Relaxed surfaces of WMoO3 (R3c)

Miller indices refer to the conventional cell with roughly a = 5.2 Å, c = 15.3 Å. A slab's termination, or an adsorbate's site, needn't be the most stable one. Unless it was free, the lattice is the bulk crystal's, which may come from another functional.

A (0001) slab (6 Mo, 18 O and 6 W atoms), relaxed in r2SCAN+U with the first 10 atoms held:
30
Lattice="5.2122 0 0 -2.6061 4.5139 0 0 0 29.7328" pbc="T T F"
W 0 3.009 12.466
O -0.815 1.426 13.602
O 1.779 3.095 13.602
O -0.964 4.507 13.602
Mo 2.606 1.505 14.719
W 0 0 15.014
O 3.433 0.086 16.149
O 0.964 1.498 16.149
O 3.421 2.93 16.149
Mo 0 3.009 17.267
W 0 0 8.09
O 1.89 0.056 8.467
O 4.218 1.609 8.467
O 1.71 2.849 8.467
Mo 0 3.009 9.672
W 2.606 1.505 9.849
O 0.842 1.573 11.058
O -1.665 2.998 11.058
O 0.823 4.457 11.058
Mo 0 0 12.18
W 2.606 1.505 17.553
O -0.837 1.565 18.693
O 1.669 3.007 18.693
O -0.832 4.456 18.693
Mo 0 0 19.887
W 0 3.009 20.055
O 0.729 1.464 21.254
O -1.702 3.151 21.254
O 0.974 4.413 21.254
Mo 2.606 1.505 21.69

A (11-20) slab (8 Mo, 24 O and 8 W atoms), relaxed in r2SCAN+U:
40
Lattice="5.918 0 0 1.3273 7.7736 0 0 0 24.486" pbc="T T F"
O 3.883 5.762 7.426
O 5.602 3.12 7.563
O 1.084 0.589 7.703
W 1.657 2.625 8.211
Mo 5.681 4.998 8.295
W 2.491 6.49 8.285
Mo 5.107 1.247 8.414
O 1.782 4.642 9.064
O 6.305 6.986 9.122
O 3.308 1.929 9.32
O 6.026 1.849 10.132
O 4.77 4.683 10.12
O 3.157 7.093 10.132
Mo 1.952 1.284 10.919
Mo 2.733 5.131 10.92
W 5.207 6.632 10.915
W 4.389 2.735 10.976
O 2.422 3.243 11.734
O 3.894 0.805 11.766
O 6.92 5.892 11.916
O 3.961 5.892 12.57
O 0.935 0.805 12.72
O 5.381 3.243 12.752
W 1.43 2.735 13.51
Mo 4.911 1.284 13.567
Mo 5.692 5.131 13.566
W 2.248 6.632 13.571
O 3.067 1.849 14.354
O 1.811 4.683 14.366
O 6.116 7.093 14.354
O 0.349 1.929 15.166
O 4.741 4.642 15.422
O 3.346 6.986 15.364
Mo 2.148 1.247 16.072
Mo 2.722 4.998 16.191
W 5.45 6.49 16.201
W 4.616 2.625 16.275
O 4.043 0.589 16.783
O 2.643 3.12 16.923
O 6.842 5.762 17.06

A (01-12) slab (6 Mo, 18 O and 6 W atoms), relaxed in r2SCAN+U with the first 10 atoms held:
30
Lattice="5.2122 0 0 0 5.918 0 0 0 24.9629" pbc="T T F"
O 3.421 1.724 11.257
O 4.397 4.683 11.257
Mo 0 2.726 11.757
Mo 2.606 5.685 11.757
O 0.964 0.995 12.491
O 1.642 3.954 12.491
W 2.606 2.215 13.203
W 0 5.174 13.203
O 3.433 0.277 13.706
O 4.385 3.236 13.706
O 1.791 0.937 7.423
O 0.815 3.896 7.423
Mo 0.111 1.985 7.942
Mo 2.495 4.944 7.942
O 4.234 0.261 8.574
O 3.584 3.22 8.574
W 2.615 1.494 9.292
W 5.203 4.453 9.292
O 0.827 2.524 9.82
O 1.779 5.483 9.82
O 1.807 2.423 15.143
O 0.8 5.382 15.143
Mo 2.616 0.489 15.676
Mo 5.202 3.448 15.676
O 4.223 1.741 16.412
O 3.595 4.7 16.412
W 0.105 0.031 17.019
W 2.501 2.99 17.019
O 1.747 1.093 17.536
O 0.859 4.052 17.536

A (10-14) slab (8 Mo, 24 O and 8 W atoms, net moment 4 μB), relaxed in r2SCAN+U with the first 16 atoms held:
40
Lattice="5.2122 0 0 0 7.8861 0 0 0 25.4813" pbc="T T F"
O 0.827 3.555 11.199
O 4.385 7.498 11.199
Mo 0 1.548 11.374
Mo 0 5.491 11.374
W 2.606 2.886 12.121
W 2.606 6.829 12.121
O 1.791 0.886 12.278
O 3.421 4.829 12.278
O 4.248 1.979 13.204
O 0.964 5.922 13.204
O 1.779 3.057 14.116
O 3.433 7 14.116
Mo 2.606 1.05 14.291
Mo 2.606 4.993 14.291
W 0 2.388 15.038
W 0 6.331 15.038
O 4.281 2.999 7.71
O 0.931 6.942 7.71
O 3.418 0.243 8.472
Mo 2.616 2.195 8.538
O 1.794 4.186 8.472
Mo 2.596 6.138 8.538
W 0.123 3.509 9.156
W 5.089 7.452 9.156
O 0.771 1.463 9.373
O 4.441 5.406 9.373
O 3.64 2.599 10.292
O 1.572 6.542 10.292
O 0.821 0.381 15.126
O 4.391 4.324 15.126
O 3.478 1.546 16.167
O 1.734 5.489 16.167
O 0.897 2.625 17.036
O 4.315 6.568 17.036
Mo 5.092 0.734 17.344
Mo 0.12 4.677 17.344
W 2.792 2.565 17.825
W 2.42 6.508 17.825
O 1.766 0.279 18.285
O 3.447 4.222 18.285
